Relaxed structures from a DFT study of Si at the coincidence interface of Ir(111) with O-terminated α-quartz SiO2(0001)

They can include metastable forms and reference structures, such as a clean host or a free molecule. Learned potentials proposed many of the starting structures, and made any amorphous part.

A periodic cell (Ir78O48Si21), relaxed in r2SCAN with the first 25 atoms held:
147
Lattice="9.5154 2.3545 0 -6.7967 7.0634 0 0.8996 0.0481 23.8872" pbc="T T T"
Ir -0.681 1.996 0.01
Ir 1.991 2.03 0.013
Ir 4.711 2.02 0.024
Ir 7.373 2.006 0.012
Ir -2.09 4.313 0.049
Ir -0.788 6.667 0.036
Ir 4.712 6.738 0.035
Ir 0.621 4.396 0.058
Si 3.661 5.939 20.969
Si 1.976 1.242 21.064
Si 6.921 3.018 21.11
Si -1.114 5.531 21.125
O 3.867 4.544 21.793
O -5.101 6.904 21.824
O 6.925 4.425 21.892
O 2.847 6.952 21.947
O -1.066 4.178 21.991
O 1.692 2.418 22.22
O -1.355 6.789 22.16
O 6.952 1.861 22.285
Ir 4.201 4.455 23.779
Ir -5.232 6.776 23.821
Ir 6.935 4.45 23.862
Ir -2.529 6.747 23.866
Ir 2.864 6.812 23.873
Ir 3.328 1.259 2.132
Ir 4.673 3.619 2.111
Ir 7.412 3.608 2.112
Ir -4.823 5.972 2.138
Ir 0.613 5.974 2.126
Ir 1.978 8.331 2.113
Ir 0.621 1.238 2.183
Ir -0.748 3.592 2.193
Ir 1.99 3.614 2.174
Ir -2.117 5.936 2.208
Ir 6.031 5.944 2.169
Ir 3.319 5.964 2.155
Ir -0.752 8.31 2.223
Ir 1.95 0.456 4.364
Ir -2.128 2.815 4.354
Ir 0.604 2.817 4.391
Ir 3.311 2.814 4.357
Ir 6.031 2.816 4.376
Ir 8.754 2.825 4.362
Ir -3.485 5.179 4.382
Ir -0.763 5.16 4.377
Ir 1.961 5.171 4.375
Ir 4.665 5.165 4.381
Ir -2.119 7.527 4.398
Ir 0.6 7.521 4.364
Ir 3.31 7.515 4.392
Ir -0.783 2.034 6.592
Ir 1.938 2.048 6.601
Ir 4.66 2.048 6.594
Ir 7.375 2.044 6.604
Ir -2.136 4.39 6.61
Ir 0.585 4.397 6.603
Ir 3.304 4.393 6.608
Ir 6.012 4.397 6.568
Ir -6.216 6.746 6.578
Ir -3.497 6.75 6.601
Ir 1.942 6.738 6.601
Ir 4.66 6.742 6.611
Ir -0.768 6.757 6.592
Ir 0.563 1.286 8.781
Ir 3.242 1.268 8.806
Ir -0.8 3.603 8.844
Ir 4.625 3.6 8.802
Ir 7.379 3.632 8.811
Ir 0.573 5.94 8.813
Ir -4.874 5.978 8.762
Ir -2.153 5.96 8.799
Ir 6.014 5.978 8.786
Ir -0.786 8.312 8.784
Ir 1.928 8.316 8.774
Ir 1.909 3.605 8.894
Ir 3.286 5.931 8.869
Ir 1.873 0.52 10.946
Ir 6.017 2.81 10.922
Ir 8.704 2.826 10.93
Ir -3.574 5.261 10.948
Ir 3.275 7.524 10.913
Ir -2.151 7.567 10.92
Ir 3.33 2.801 11.044
Ir -2.208 2.871 11.009
Ir -0.864 5.209 11.033
Ir 1.942 5.168 11.017
Ir 4.684 5.184 10.981
Ir 0.584 7.569 10.954
Ir 0.486 2.861 11.055
O 9.822 2.464 12.613
O 6.125 5.248 12.812
O -4.337 5.349 12.828
Si -1.029 6.595 12.902
O 0.031 2.718 13.024
O 3.46 2.671 13.029
O 2.098 5.17 13.017
O 0.504 7.345 13.144
Si 0.087 1.283 13.756
Si 5.668 6.495 13.785
O -2.051 7.454 13.805
Si 1.231 6.082 13.952
Si 4.429 1.99 14.095
O 5.812 2.812 14.271
O -0.31 5.465 14.322
O 1.401 1.224 14.651
O 8.346 3.213 14.689
O -2.713 4.796 14.753
O 4.498 5.954 14.753
O 1.963 6.539 15.279
Si 6.93 2.98 15.427
O 3.758 1.89 15.562
Si -1.383 5.137 15.574
Si 3.387 6.023 15.902
Si 2.299 1.335 15.951
O 6.85 1.656 16.357
O -1.047 3.836 16.446
O 6.661 4.263 16.39
O 3.128 4.571 16.52
O -1.307 6.434 16.509
O -4.432 6.925 16.582
O 1.691 2.383 17.01
O 3.737 7.085 17.033
Si -2.065 2.94 17.358
Si -0.58 7.621 17.359
Si 4.124 8.517 17.626
Si 2.397 3.681 17.659
O 9.592 2.3 17.973
O 6.358 6.211 18.121
O 0.67 7.051 18.214
O 5.067 1.137 18.331
O 1.182 4.495 18.333
O -1.164 2.207 18.451
O 3.533 3.256 18.71
O -4.522 5.972 18.957
Si 9.175 3.363 19.119
Si 1.233 5.877 19.169
Si 4.423 2.13 19.436
Si -3.544 4.776 19.41
O 2.788 6.019 19.598
O 0.982 1.575 19.839
O -2.191 5.452 19.946
O 8.226 2.683 20.222
O 5.633 2.865 20.18
O 3.491 1.343 20.496
O 0.336 5.801 20.486
O 5.187 6.34 20.563

A periodic cell (Ir78O48Si21), relaxed in r2SCAN with the first 25 atoms held:
147
Lattice="9.5154 2.3545 0 -6.7967 7.0634 0 0.8996 0.0481 23.8872" pbc="T T T"
Ir -0.681 1.996 0.01
Ir 1.991 2.03 0.013
Ir 4.711 2.02 0.024
Ir 7.373 2.006 0.012
Ir -2.09 4.313 0.049
Ir -0.788 6.667 0.036
Ir 4.712 6.738 0.035
Ir 0.621 4.396 0.058
Si 3.661 5.939 20.969
Si 1.976 1.242 21.064
Si 6.921 3.018 21.11
Si -1.114 5.531 21.125
O 3.867 4.544 21.793
O -5.101 6.904 21.824
O 6.925 4.425 21.892
O 2.847 6.952 21.947
O -1.066 4.178 21.991
O 1.692 2.418 22.22
O -1.355 6.789 22.16
O 6.952 1.861 22.285
Ir 4.201 4.455 23.779
Ir -5.232 6.776 23.821
Ir 6.935 4.45 23.862
Ir -2.529 6.747 23.866
Ir 2.864 6.812 23.873
Ir 3.327 1.257 2.131
Ir 4.674 3.616 2.111
Ir 7.415 3.61 2.115
Ir -4.823 5.973 2.135
Ir 0.618 5.968 2.123
Ir 3.321 5.962 2.145
Ir 1.979 8.325 2.109
Ir 0.617 1.239 2.189
Ir -0.744 3.596 2.2
Ir 1.991 3.61 2.181
Ir -2.119 5.932 2.202
Ir 6.032 5.942 2.167
Ir -0.753 8.311 2.219
Ir 1.951 0.453 4.364
Ir -2.125 2.811 4.351
Ir 0.606 2.81 4.396
Ir 3.318 2.805 4.36
Ir 6.034 2.807 4.38
Ir 8.754 2.812 4.357
Ir -3.485 5.18 4.377
Ir -0.763 5.17 4.375
Ir 1.964 5.171 4.377
Ir 4.667 5.159 4.37
Ir -2.118 7.526 4.395
Ir 0.599 7.52 4.359
Ir 3.309 7.514 4.383
Ir -0.768 2.037 6.6
Ir 1.954 2.031 6.61
Ir 4.662 2.039 6.608
Ir 7.376 2.038 6.605
Ir -2.138 4.381 6.589
Ir 0.581 4.389 6.599
Ir 3.3 4.39 6.585
Ir 6.016 4.386 6.565
Ir -6.21 6.741 6.575
Ir -3.482 6.741 6.61
Ir -0.769 6.742 6.58
Ir 1.942 6.736 6.596
Ir 4.668 6.742 6.588
Ir 0.576 1.263 8.776
Ir -0.778 3.615 8.778
Ir 4.636 3.587 8.78
Ir 7.385 3.598 8.792
Ir 3.261 5.946 8.811
Ir -4.868 5.965 8.764
Ir -2.149 5.978 8.832
Ir 0.566 5.975 8.82
Ir 6.004 5.966 8.757
Ir 1.901 8.304 8.784
Ir 3.29 1.249 8.868
Ir 1.924 3.605 8.859
Ir -0.794 8.307 8.858
Ir 1.883 0.485 10.943
Ir 8.742 2.821 10.931
Ir -2.159 2.867 10.924
Ir -0.835 5.169 10.937
Ir 4.639 5.184 10.895
Ir 3.293 7.499 10.895
Ir 0.509 2.847 10.995
Ir 3.298 2.84 10.999
Ir 6.026 2.872 11.024
Ir -3.535 5.178 10.953
Ir 1.925 5.185 11.002
Ir -2.143 7.545 11.048
Ir 0.567 7.536 11.037
O 9.895 2.471 12.675
O -4.135 5.281 12.846
O 0.087 2.753 12.997
O 3.258 2.87 12.994
Si 6.48 3.747 13.042
O 1.905 5.201 12.959
O 0.668 7.545 13.038
O -2.146 7.627 13.066
O 6.396 5.258 13.61
Si -0.006 1.327 13.686
Si 4.181 1.881 13.825
Si 0.951 6.163 13.832
Si 5.66 6.649 14.063
O 7.86 3.293 14.192
O 5.56 2.887 14.343
O -0.415 5.39 14.285
O 4.299 6.172 14.751
O 0.798 1.247 15.044
O -2.909 5.047 15.113
O 1.727 6.484 15.231
O 3.532 1.549 15.254
Si 6.792 2.957 15.499
Si -1.373 5.193 15.556
Si 3.147 6.05 15.851
Si 2.122 1.222 15.959
O 6.856 1.607 16.299
O -1.068 3.825 16.386
O 3.106 4.528 16.399
O 6.71 4.221 16.452
O -4.598 6.793 16.52
O -1.245 6.424 16.581
O 1.856 2.303 17.109
O 3.46 7.033 17.082
Si -2.034 2.992 17.374
Si -0.57 7.616 17.398
Si 2.446 3.706 17.628
Si 3.988 8.438 17.627
O 9.528 2.328 17.975
O 6.352 6.22 18.121
O 1.212 4.547 18.245
O 5.054 1.24 18.261
O 0.673 7.129 18.294
O -1.136 2.272 18.476
O 3.587 3.382 18.716
O -4.594 5.928 18.922
Si 9.168 3.396 19.133
Si 1.243 5.883 19.159
Si 4.413 2.189 19.418
Si -3.563 4.788 19.409
O 2.786 6.02 19.606
O 0.979 1.584 19.846
O -2.221 5.486 19.955
O 8.222 2.698 20.22
O 5.638 2.863 20.182
O 3.474 1.369 20.444
O 0.33 5.746 20.459
O 5.188 6.341 20.565

A periodic cell (Ir78O48Si21), relaxed in r2SCAN with the first 25 atoms held:
147
Lattice="9.5154 2.3545 0 -6.7967 7.0634 0 0.8996 0.0481 23.8872" pbc="T T T"
Ir -0.681 1.996 0.01
Ir 1.991 2.03 0.013
Ir 4.711 2.02 0.024
Ir 7.373 2.006 0.012
Ir -2.09 4.313 0.049
Ir -0.788 6.667 0.036
Ir 4.712 6.738 0.035
Ir 0.621 4.396 0.058
Si 3.661 5.939 20.969
Si 1.976 1.242 21.064
Si 6.921 3.018 21.11
Si -1.114 5.531 21.125
O 3.867 4.544 21.793
O -5.101 6.904 21.824
O 6.925 4.425 21.892
O 2.847 6.952 21.947
O -1.066 4.178 21.991
O 1.692 2.418 22.22
O -1.355 6.789 22.16
O 6.952 1.861 22.285
Ir 4.201 4.455 23.779
Ir -5.232 6.776 23.821
Ir 6.935 4.45 23.862
Ir -2.529 6.747 23.866
Ir 2.864 6.812 23.873
Ir 3.346 1.256 2.126
Ir 4.692 3.608 2.113
Ir 7.431 3.605 2.116
Ir -4.809 5.967 2.132
Ir 0.632 5.966 2.123
Ir 3.337 5.958 2.143
Ir 1.993 8.317 2.111
Ir 0.636 1.227 2.185
Ir -0.729 3.585 2.196
Ir 2.01 3.605 2.171
Ir -2.1 5.933 2.208
Ir 6.05 5.937 2.169
Ir -0.736 8.302 2.223
Ir -2.091 2.799 4.355
Ir 0.644 2.8 4.385
Ir 3.351 2.803 4.362
Ir 6.069 2.801 4.385
Ir 8.792 2.803 4.359
Ir -0.726 5.15 4.37
Ir 4.704 5.147 4.373
Ir -3.447 5.163 4.379
Ir 2.001 5.157 4.365
Ir -4.81 7.505 4.36
Ir -2.082 7.515 4.4
Ir 0.636 7.505 4.36
Ir 3.352 7.502 4.38
Ir -0.718 2.015 6.597
Ir 2.009 2.017 6.597
Ir 4.718 2.011 6.616
Ir 7.427 2.023 6.589
Ir -2.083 4.367 6.599
Ir 0.639 4.375 6.592
Ir 3.364 4.354 6.587
Ir 6.066 4.374 6.587
Ir -6.153 6.723 6.586
Ir -3.422 6.726 6.592
Ir -0.716 6.735 6.588
Ir 2.001 6.714 6.588
Ir 4.721 6.728 6.594
Ir 1.998 8.29 8.74
Ir 0.658 1.238 8.782
Ir 3.371 1.244 8.834
Ir -0.707 3.594 8.759
Ir 4.698 3.6 8.848
Ir 7.441 3.587 8.78
Ir -4.778 5.944 8.771
Ir 0.653 5.937 8.786
Ir 3.352 5.899 8.804
Ir 6.093 5.936 8.786
Ir -2.09 5.955 8.848
Ir -0.725 8.277 8.834
Ir 1.994 3.577 8.867
Ir 2.01 0.437 10.925
Ir -2.032 2.795 10.942
Ir 6.112 2.822 10.934
Ir 8.796 2.797 10.891
Ir -0.725 5.173 10.924
Ir 3.341 7.523 10.904
Ir 0.603 2.804 11.004
Ir 3.378 2.817 11.011
Ir -3.437 5.152 10.992
Ir 1.987 5.154 10.999
Ir 4.777 5.195 10.988
Ir 0.625 7.513 10.96
Ir -2.059 7.525 11.062
O 5.623 6.363 12.699
O -0.6 2.809 12.864
O 9.106 2.615 12.971
O 3.495 2.904 12.957
O 1.827 4.966 12.951
O -1.865 7.741 13.037
Si 2.712 8.073 13.024
O 1.275 7.44 13.54
Si -0.308 1.614 13.916
Si 4.482 2.001 13.862
Si 1.135 5.874 14.066
O 3.944 7.976 14.072
Si 5.249 6.988 14.151
O 5.746 2.91 14.365
O -0.38 5.452 14.39
O 1.167 1.695 14.526
O -2.981 5.389 14.744
O 8.176 3.568 15.075
O 4.735 5.788 15.093
O 3.698 1.568 15.217
O 2.006 5.825 15.411
Si -1.549 5.279 15.497
Si 6.748 3.029 15.627
Si 2.191 1.393 15.743
Si 3.465 5.821 16.098
O -1.477 3.828 16.214
O 6.797 1.585 16.345
O -4.771 6.973 16.335
O -1.37 6.406 16.627
O 6.416 4.121 16.771
O 1.852 2.417 16.935
O 3.535 4.452 16.907
O 3.526 7.125 17.031
Si 7.31 5.324 17.387
Si -0.643 7.615 17.409
Si 3.987 8.572 17.538
Si 2.454 3.641 17.78
O 9.5 2.378 17.97
O 1.19 4.544 18.224
O 6.276 6.26 18.186
O 4.988 1.21 18.318
O 0.601 7.095 18.305
O -1.089 2.39 18.401
O -4.527 6.078 18.8
O 3.314 3.164 19.038
Si 9.159 3.486 19.09
Si 1.221 5.87 19.153
Si -3.597 4.9 19.404
Si 4.382 2.082 19.536
O 2.773 5.998 19.605
O 1 1.601 19.829
O -2.228 5.529 19.968
O 5.61 2.83 20.227
O 8.206 2.794 20.182
O 0.341 5.719 20.48
O 3.527 1.216 20.598
O 5.141 6.478 20.577

A periodic cell (Ir77O48Si21), relaxed in r2SCAN with the first 25 atoms held:
146
Lattice="9.5154 2.3545 0 -6.7967 7.0634 0 0.8996 0.0481 23.8872" pbc="T T T"
Ir -0.681 1.996 0.01
Ir 1.991 2.03 0.013
Ir 4.711 2.02 0.024
Ir 7.373 2.006 0.012
Ir -2.09 4.313 0.049
Ir -0.788 6.667 0.036
Ir 4.712 6.738 0.035
Ir 0.621 4.396 0.058
Si 3.661 5.939 20.969
Si 1.976 1.242 21.064
Si 6.921 3.018 21.11
Si -1.114 5.531 21.125
O 3.867 4.544 21.793
O -5.101 6.904 21.824
O 6.925 4.425 21.892
O 2.847 6.952 21.947
O -1.066 4.178 21.991
O 1.692 2.418 22.22
O -1.355 6.789 22.16
O 6.952 1.861 22.285
Ir 4.201 4.455 23.779
Ir -5.232 6.776 23.821
Ir 6.935 4.45 23.862
Ir -2.529 6.747 23.866
Ir 2.864 6.812 23.873
Ir 3.341 1.248 2.135
Ir 4.693 3.605 2.116
Ir 7.431 3.602 2.119
Ir -4.812 5.963 2.136
Ir 0.632 5.963 2.126
Ir 3.333 5.952 2.148
Ir 1.995 8.311 2.117
Ir 0.633 1.227 2.192
Ir -0.729 3.586 2.201
Ir 2.011 3.601 2.183
Ir -2.101 5.924 2.207
Ir 6.048 5.933 2.171
Ir -0.733 8.298 2.225
Ir -2.091 2.792 4.36
Ir 0.642 2.793 4.39
Ir 3.353 2.787 4.37
Ir 6.067 2.788 4.384
Ir 8.794 2.789 4.367
Ir 1.992 5.143 4.393
Ir 4.704 5.137 4.374
Ir -3.451 5.161 4.381
Ir -0.729 5.153 4.381
Ir -4.809 7.497 4.371
Ir -2.085 7.506 4.405
Ir 0.631 7.507 4.385
Ir 3.354 7.487 4.401
Ir -0.726 2.003 6.61
Ir 1.999 2.005 6.615
Ir 4.712 2.011 6.625
Ir 7.428 2.004 6.614
Ir -2.089 4.346 6.602
Ir 0.637 4.361 6.601
Ir 3.361 4.356 6.609
Ir 6.071 4.357 6.578
Ir -6.164 6.712 6.588
Ir -3.43 6.709 6.626
Ir -0.719 6.713 6.602
Ir 1.991 6.707 6.606
Ir 4.714 6.713 6.593
Ir 0.628 1.216 8.777
Ir -0.754 3.555 8.781
Ir 4.73 3.557 8.817
Ir 7.432 3.57 8.807
Ir -4.801 5.918 8.775
Ir 0.631 5.93 8.834
Ir 3.318 5.905 8.821
Ir 6.092 5.923 8.796
Ir 1.98 8.236 8.829
Ir 3.362 1.199 8.891
Ir 1.986 3.555 8.87
Ir -2.096 5.905 8.862
Ir -0.736 8.259 8.878
Ir 8.828 2.715 10.904
Ir 0.559 2.799 10.917
Ir -0.729 5.1 10.926
Ir 4.694 5.129 10.908
Ir 3.419 7.459 10.944
Ir 1.945 0.456 10.959
Ir 3.396 2.799 11.009
Ir 6.226 3.036 11.02
Ir -3.331 5.004 11.038
Ir 1.996 5.134 11.018
Ir 0.635 7.495 11.041
Ir -2.079 7.494 11.052
Si 7.064 5.125 12.105
O 0.351 0.234 12.682
O -0.827 2.565 12.731
O -4.426 5.212 12.749
O 3.356 2.803 12.953
O 1.852 5.077 12.972
O 0.693 7.454 13.014
O -2.104 7.59 13.008
O 6.383 5.384 13.564
Si -0.232 1.347 13.729
Si 0.913 6.075 13.84
Si 4.31 1.859 13.858
Si 5.534 6.687 14.051
O -0.488 5.331 14.234
O 5.593 2.713 14.357
O 0.986 1.891 14.604
O 8.141 3.095 14.66
O 4.231 6.116 14.756
O -3.032 5.207 15.008
O 3.517 1.414 15.196
O 1.664 6.389 15.243
Si 6.746 2.91 15.461
Si -1.489 5.2 15.502
Si 2.007 1.316 15.726
Si 3.092 5.973 15.868
O -5.13 6.848 16.104
O -1.242 3.799 16.278
O 6.814 1.623 16.417
O 6.53 4.198 16.422
O 3.041 4.454 16.405
O -1.284 6.405 16.536
O 1.821 2.205 17.052
O 3.449 6.958 17.084
Si 7.399 5.249 17.301
Si -0.58 7.563 17.399
Si 3.938 8.436 17.461
Si 2.412 3.592 17.622
O 2.711 9.252 18.086
O 6.364 6.118 18.173
O 0.666 6.988 18.248
O -1.096 2.187 18.318
O 1.192 4.409 18.3
O -1.73 8.15 18.37
O -4.393 6.001 18.562
O 3.579 3.258 18.677
Si 9.176 3.373 19.108
Si 1.233 5.785 19.155
Si -3.553 4.834 19.315
Si 4.428 2.119 19.431
O 2.769 5.928 19.619
O 0.989 1.575 19.833
O -2.226 5.492 19.959
O 8.233 2.75 20.244
O 5.633 2.853 20.189
O 3.488 1.355 20.504
O 0.337 5.72 20.479
O 5.112 6.502 20.501

A slab (Ir78O48Si21), relaxed in r2SCAN with the first 25 atoms held:
147
Lattice="9.5154 2.3545 0 -6.7967 7.0634 0 0 0 35.48" pbc="T T F"
Si 3.661 5.939 15.06
Si 1.976 1.242 15.155
Si 6.921 3.018 15.202
Si -1.114 5.531 15.216
O 3.867 4.544 15.885
O -5.101 6.904 15.916
O 6.925 4.425 15.984
O 2.847 6.952 16.038
O -1.066 4.178 16.082
O 1.692 2.418 16.311
O -1.355 6.789 16.251
O 6.952 1.861 16.377
Ir 4.201 4.455 17.87
Ir -5.232 6.776 17.913
Ir 0.219 2.044 17.989
Ir 2.89 2.078 17.992
Ir 5.61 2.068 18.002
Ir 8.272 2.054 17.991
Ir -3.903 4.432 18.013
Ir -1.19 4.361 18.028
Ir 1.52 4.444 18.036
Ir 6.935 4.45 17.953
Ir -2.529 6.747 17.958
Ir 0.112 6.715 18.015
Ir 2.864 6.812 17.964
O -1.12 1.401 6.489
O 4.107 3.339 6.478
O 2.093 5.45 6.713
O 4.873 5.838 6.869
O 4.595 7.369 6.976
Si 3.457 4.741 7.051
O -1.414 2.688 7.407
O 0.404 7.536 7.442
Si 1.145 6.269 7.897
Si -0.534 1.445 8.002
Si 4.347 2.806 8.06
Si -3.929 4.464 8.173
O 1.04 1.548 8.257
O -2.497 5.088 8.342
O 3.577 1.508 8.624
O 5.85 2.88 8.554
O 3.551 4.17 8.58
O 0.166 5.104 8.596
O 2.324 6.505 9.036
O 8.378 2.954 9.212
Si 2.158 1.411 9.427
Si -1.208 5.085 9.413
O 4.937 6.303 9.506
Si 6.875 2.819 9.797
Si 3.407 6.197 10.155
O -4.732 7.056 10.206
O -1.352 3.711 10.267
O 1.979 2.59 10.501
O -1.387 6.308 10.461
O -0.055 8.548 10.64
O 6.591 4.066 10.798
O 3.261 4.873 11.024
O 3.389 7.401 11.206
Si -2.181 2.983 11.465
Si -5.465 6.448 11.544
Si -0.597 7.301 11.477
Si 2.546 3.583 11.644
O 0.115 0.346 11.977
O 0.7 6.579 12.106
O -3.254 3.969 12.155
O 3.668 2.829 12.5
O 1.291 4.089 12.532
O -1.171 2.511 12.633
O -1.588 7.806 12.646
O -4.409 6.227 12.76
Si -0.367 1.249 13.22
Si 1.257 5.559 13.226
Si -3.606 4.954 13.399
Si 4.506 1.914 13.517
O 2.767 5.826 13.714
O 0.98 1.674 13.979
O -2.249 5.483 14.077
O 5.631 2.791 14.262
O 8.213 2.794 14.254
O 0.316 5.693 14.513
O 5.074 6.543 14.543
O 3.496 1.312 14.622
Ir -1.185 1.297 20.098
Ir 4.24 1.305 20.116
Ir 5.59 3.657 20.108
Ir -3.912 6.014 20.118
Ir 1.526 6.014 20.11
Ir 4.233 6.008 20.134
Ir 2.895 8.371 20.095
Ir 1.535 1.28 20.176
Ir -2.564 3.629 20.155
Ir 0.168 3.637 20.183
Ir 2.904 3.654 20.164
Ir -1.205 5.981 20.19
Ir 0.161 8.352 20.215
Ir 0.168 0.496 22.355
Ir -1.198 2.847 22.352
Ir 1.533 2.849 22.383
Ir 4.245 2.85 22.355
Ir 6.964 2.848 22.384
Ir -2.557 5.211 22.375
Ir 0.164 5.202 22.366
Ir 2.893 5.209 22.366
Ir 5.6 5.2 22.375
Ir -3.915 7.551 22.36
Ir -1.188 7.561 22.395
Ir 1.531 7.556 22.357
Ir 4.245 7.552 22.383
Ir 0.171 2.064 24.597
Ir 2.889 2.066 24.604
Ir 5.606 2.066 24.607
Ir 8.325 2.07 24.6
Ir -3.911 4.418 24.603
Ir -1.192 4.417 24.601
Ir 1.529 4.418 24.598
Ir 4.247 4.418 24.601
Ir 6.966 4.419 24.597
Ir -5.269 6.772 24.594
Ir -2.553 6.773 24.602
Ir 0.171 6.774 24.6
Ir 2.888 6.774 24.595
Ir -1.19 1.283 26.803
Ir 1.53 1.281 26.811
Ir 4.249 1.279 26.801
Ir -2.551 3.639 26.805
Ir 0.17 3.634 26.804
Ir 2.888 3.636 26.813
Ir 5.606 3.637 26.807
Ir -3.912 5.989 26.812
Ir -1.186 5.99 26.807
Ir 1.532 5.993 26.795
Ir 4.246 5.989 26.821
Ir 0.172 8.345 26.823
Ir 2.889 8.347 26.8
Ir 0.171 0.498 28.976
Ir -1.188 2.848 28.975
Ir 4.251 2.849 28.976
Ir 1.531 2.856 28.983
Ir 6.966 2.856 28.981
Ir -2.546 5.212 28.978
Ir 0.173 5.202 28.975
Ir 2.885 5.205 28.98
Ir 5.616 5.206 28.98
Ir -3.905 7.561 28.978
Ir -1.189 7.556 28.98
Ir 1.536 7.561 28.977
Ir 4.245 7.558 28.982

A slab (Ir78O48Si21), relaxed in r2SCAN with the first 25 atoms held:
147
Lattice="9.5154 2.3545 0 -6.7967 7.0634 0 0 0 35.48" pbc="T T F"
Si 3.661 5.939 15.06
Si 1.976 1.242 15.155
Si 6.921 3.018 15.202
Si -1.114 5.531 15.216
O 3.867 4.544 15.885
O -5.101 6.904 15.916
O 6.925 4.425 15.984
O 2.847 6.952 16.038
O -1.066 4.178 16.082
O 1.692 2.418 16.311
O -1.355 6.789 16.251
O 6.952 1.861 16.377
Ir 4.201 4.455 17.87
Ir -5.232 6.776 17.913
Ir 0.219 2.044 17.989
Ir 2.89 2.078 17.992
Ir 5.61 2.068 18.002
Ir 8.272 2.054 17.991
Ir -3.903 4.432 18.013
Ir -1.19 4.361 18.028
Ir 1.52 4.444 18.036
Ir 6.935 4.45 17.953
Ir -2.529 6.747 17.958
Ir 0.112 6.715 18.015
Ir 2.864 6.812 17.964
O -1.039 1.632 6.5
O 3.728 2.915 6.5
O -4.23 4.864 6.527
O 0.68 6.34 6.508
O -1.4 2.829 7.513
O -4.853 6.011 7.46
O 0.125 7.459 7.523
O 3.144 3.934 7.603
Si -0.588 1.525 8.051
Si 4.141 2.727 8.054
Si -3.879 4.88 8.108
Si 0.962 6.186 8.094
O 0.941 1.609 8.49
O 5.607 3.06 8.579
O -2.446 5.326 8.647
O 2.395 6.426 8.742
O 3.526 1.545 8.961
O 0.174 5.12 9.008
O 8.184 2.907 9.091
O 4.988 6.157 9.125
Si 2.059 1.341 9.616
Si 6.705 2.78 9.725
Si -1.277 5.021 9.711
Si 3.526 6.044 9.821
O -4.831 6.916 10.246
O -1.457 3.532 10.308
O -0.257 8.36 10.317
O 3.298 4.565 10.437
O 1.865 2.393 10.827
O 6.532 3.851 10.932
O -1.367 6.074 10.934
O 3.448 7.107 11.032
Si -2.211 2.787 11.53
Si -5.529 6.185 11.521
Si -0.685 7.406 11.543
Si 2.509 3.679 11.555
O -6.774 7.064 12.049
O 1.282 4.502 12.217
O -3.248 3.76 12.28
O 0.668 7.041 12.354
O -1.778 8.106 12.487
O -1.098 2.329 12.596
O 3.567 3.22 12.681
O -4.462 6.012 12.726
Si -0.341 1.057 13.213
Si 1.255 5.794 13.2
Si -3.583 4.847 13.437
Si 4.417 2.132 13.512
O 2.785 5.937 13.696
O 1.009 1.568 13.916
O -2.245 5.496 14.062
O 8.233 2.718 14.318
O 5.637 2.867 14.254
O 0.323 5.648 14.5
O 3.489 1.397 14.612
O 5.119 6.504 14.638
Ir -1.186 1.3 20.098
Ir 4.236 1.305 20.117
Ir 5.588 3.658 20.106
Ir -3.915 6.015 20.118
Ir 1.527 6.012 20.11
Ir 4.231 6.006 20.133
Ir 2.893 8.372 20.095
Ir 1.532 1.282 20.178
Ir -2.565 3.63 20.155
Ir 0.169 3.637 20.185
Ir 2.901 3.653 20.167
Ir -1.207 5.981 20.188
Ir 0.159 8.353 20.213
Ir 0.161 0.494 22.354
Ir -1.204 2.849 22.353
Ir 1.529 2.85 22.389
Ir 4.246 2.849 22.355
Ir 6.96 2.847 22.382
Ir -2.559 5.213 22.373
Ir 0.159 5.207 22.366
Ir 2.891 5.212 22.367
Ir 5.597 5.2 22.373
Ir -3.918 7.55 22.362
Ir -1.19 7.563 22.392
Ir 1.526 7.558 22.356
Ir 4.24 7.553 22.381
Ir 0.169 2.069 24.598
Ir 2.88 2.067 24.604
Ir 5.597 2.07 24.607
Ir 8.323 2.074 24.599
Ir -3.916 4.419 24.602
Ir -1.197 4.412 24.596
Ir 1.526 4.416 24.598
Ir 4.237 4.423 24.596
Ir 6.961 4.42 24.596
Ir -5.269 6.777 24.59
Ir -2.557 6.774 24.6
Ir 0.168 6.772 24.599
Ir 2.884 6.776 24.594
Ir -1.2 1.269 26.802
Ir 1.524 1.278 26.811
Ir 4.262 1.285 26.801
Ir -2.558 3.636 26.8
Ir 0.162 3.639 26.803
Ir 2.888 3.639 26.813
Ir 5.599 3.624 26.804
Ir -3.912 5.992 26.806
Ir -1.178 5.998 26.803
Ir 1.514 6.008 26.796
Ir 4.238 5.995 26.815
Ir 0.166 8.346 26.825
Ir 2.872 8.357 26.799
Ir 0.182 0.52 28.969
Ir -1.192 2.86 28.973
Ir 1.525 2.857 28.977
Ir 4.218 2.855 28.968
Ir 6.958 2.946 29.049
Ir -2.554 5.202 28.974
Ir 0.175 5.18 28.967
Ir 2.887 5.199 28.978
Ir 5.602 5.216 28.976
Ir -1.27 7.509 29.048
Ir 1.611 7.521 29.046
Ir -3.919 7.557 28.977
Ir 4.252 7.563 28.978
Si 0.168 8.345 30.698
